Relaxed point defects in Gd2TiO5 (Pnma)

Each is one defect in a periodic cell, named by the atoms that it adds and removes. Nearby atoms may have rearranged, and its site needn't be the most stable one. Unless it was free, the lattice is the bulk crystal's, which may come from another functional.

One Ti vacancy (Gd24O60Ti11, net moment 2 μB), relaxed in r2SCAN:
95
Lattice="10.4857 0 0 0 11.2316 0 10.4857 11.2316 11.3362" pbc="T T T"
O 2.374 4.423 0.308
O 2.346 8.403 0.5
Gd 3.725 10.38 0.581
O 2.537 1.037 0.671
Gd 3.86 6.594 0.672
Gd 3.949 2.731 0.835
O 5.2 4.747 1.225
O 5.185 8.385 1.195
O 5.313 12.144 1.204
O 8.036 4.697 1.344
O 8.039 8.443 1.334
O 8.102 12.178 1.329
Ti 8.645 2.82 1.368
Ti 8.644 6.57 1.362
Ti 8.671 10.301 1.369
O 10.37 2.836 1.741
O 10.383 6.545 1.723
O 10.396 10.282 1.754
Gd 11.645 4.684 2.544
Gd 11.695 8.414 2.526
Gd 11.705 12.178 2.487
O 2.547 6.515 2.593
O 2.482 2.866 2.677
O 2.527 10.276 2.651
O 7.798 6.578 3.066
O 7.811 10.304 3.067
O 7.799 14.048 3.069
Gd 6.459 4.704 3.158
Gd 6.431 8.443 3.151
Gd 6.474 12.159 3.168
O 5.114 14.055 3.781
O 5.137 6.553 3.935
O 5.151 10.301 3.936
Ti 13.893 6.541 4.321
Ti 13.902 10.3 4.314
O 13.343 12.184 4.343
Ti 13.891 14.058 4.3
O 13.264 4.708 4.355
O 13.295 8.39 4.353
O 10.448 4.688 4.501
O 10.433 8.425 4.501
O 10.435 12.194 4.502
Gd 9.068 6.584 5.043
Gd 9.119 10.314 5.034
Gd 9.093 14.035 5.039
O 7.595 8.45 5.206
O 7.638 12.182 5.234
O 7.621 15.928 5.203
O 13.381 10.286 6.129
O 13.418 14.101 6.116
O 13.389 6.513 6.18
Gd 11.953 8.42 6.33
Gd 11.928 15.907 6.33
Gd 12.004 12.192 6.365
O 10.594 10.312 6.896
O 10.554 14.066 6.902
O 10.558 17.775 6.873
Ti 7.068 8.442 7.02
O 7.764 10.294 7.013
O 7.672 14.078 7.024
Ti 7.068 15.96 6.998
O 7.693 17.816 6.991
Ti 7.197 12.151 7.065
O 15.816 15.961 7.319
O 15.836 8.415 7.426
O 15.978 12.108 7.503
Gd 14.682 13.944 8.093
O 13.294 12.297 8.19
Gd 14.574 17.801 8.194
O 13.194 8.388 8.281
Gd 14.436 10.381 8.274
O 13.209 15.684 8.495
O 8.155 12.19 8.727
O 18.371 15.969 8.727
O 18.417 19.679 8.729
Gd 9.314 10.213 8.804
Gd 9.235 14.194 8.788
Gd 9.28 17.83 8.823
O 10.539 16.001 9.587
O 10.574 19.672 9.578
O 12.965 10.214 10.019
O 10.697 12.361 9.959
Ti 12.281 16.147 9.996
O 12.952 17.826 10.034
Ti 12.33 19.766 9.995
O 15.793 17.8 10.148
O 15.825 10.325 10.168
O 11.726 13.015 10.169
O 15.7 14.037 10.191
Gd 17.187 12.155 10.688
Gd 17.135 15.937 10.729
Gd 17.142 19.691 10.717
O 18.595 14.07 10.864
O 18.597 17.798 10.884
O 18.655 21.543 10.867
